Relaxed structures from a DFT study of gaseous C2F3Cl; name: chlorotrifluoroethylene

They can include metastable forms and fragments. An ion may have rearranged or come apart. Learned potentials proposed many of the starting structures.

The neutral form of the molecule with SMILES FC(F)=C(F)Cl (2 C, 1 Cl and 3 F atoms, singlet), relaxed in ωB97X-D3(BJ):
6
pbc="F F F"
F 1.478 -0.39 -0.888
C 0.683 -0.029 0.094
F 1.342 0.248 1.198
C -0.634 0.049 -0.01
F -1.372 0.421 1.035
Cl -1.497 -0.298 -1.43

The cation of the molecule with SMILES FC(F)=C(F)Cl (2 C, 1 Cl and 3 F atoms, charge +1, doublet), relaxed in ωB97X-D3(BJ):
6
pbc="F F F"
F 1.571 -0.362 -0.659
C 0.706 -0.002 0.192
F 1.131 0.334 1.335
C -0.675 0.024 -0.114
F -1.466 0.401 0.825
Cl -1.267 -0.396 -1.578

The anion of the molecule with SMILES FC(F)=C(F)Cl (2 C, 1 Cl and 3 F atoms, charge -1, doublet), relaxed in ωB97X-D3(BJ):
6
pbc="F F F"
F 0.876 1.682 0.48
C 0.269 0.468 0.542
F 0.483 -0.053 1.756
C -0.421 -0.121 -0.413
F -0.545 0.525 -1.593
Cl -0.662 -2.501 -0.772

The neutral form of the molecule with SMILES F[C]=C(F)Cl (2 C, 1 Cl and 2 F atoms, doublet), relaxed in ωB97X-D3(BJ):
5
pbc="F F F"
F 1.3 -0.684 -1.258
C 0.733 0.28 -0.596
C -0.256 0.244 0.267
F -0.708 1.349 0.854
Cl -1.069 -1.188 0.733

The cation of the molecule with SMILES F[C]=C(F)Cl (2 C, 1 Cl and 2 F atoms, charge +1, triplet), relaxed in ωB97X-D3(BJ):
5
pbc="F F F"
F 1.093 -0.637 -1.408
C 0.728 0.289 -0.656
C -0.253 0.216 0.354
F -0.483 1.282 1.017
Cl -1.084 -1.151 0.693

The anion of the molecule with SMILES F[C]=C(F)Cl (2 C, 1 Cl and 2 F atoms, charge -1, singlet), relaxed in ωB97X-D3(BJ):
5
pbc="F F F"
F 1.196 -0.851 -1.144
C 0.839 0.407 -0.61
C -0.197 0.279 0.216
F -0.747 1.346 0.87
Cl -1.091 -1.181 0.667

The neutral form of the molecule with SMILES FC(F)=[C]Cl (2 C, 1 Cl and 2 F atoms, doublet), relaxed in ωB97X-D3(BJ):
5
pbc="F F F"
F -1.366 -1.086 -0.363
C -0.478 -0.179 -0.002
F -1.051 0.772 0.722
C 0.788 -0.228 -0.322
Cl 2.107 0.721 -0.035

The cation of the molecule with SMILES FC(F)=[C]Cl (2 C, 1 Cl and 2 F atoms, charge +1, singlet), relaxed in ωB97X-D3(BJ):
5
pbc="F F F"
F -1.131 -1.103 -0.489
C -0.553 -0.109 0.081
F -1.276 0.629 0.841
C 0.73 0.14 -0.103
Cl 2.229 0.442 -0.331

The anion of the molecule with SMILES FC(F)=[C]Cl (2 C, 1 Cl and 2 F atoms, charge -1, singlet), relaxed in ωB97X-D3(BJ):
5
pbc="F F F"
F -1.329 -1.214 -0.092
C -0.37 -0.249 0.014
F -0.979 0.782 0.673
C 0.852 -0.405 -0.464
Cl 1.827 1.086 -0.131
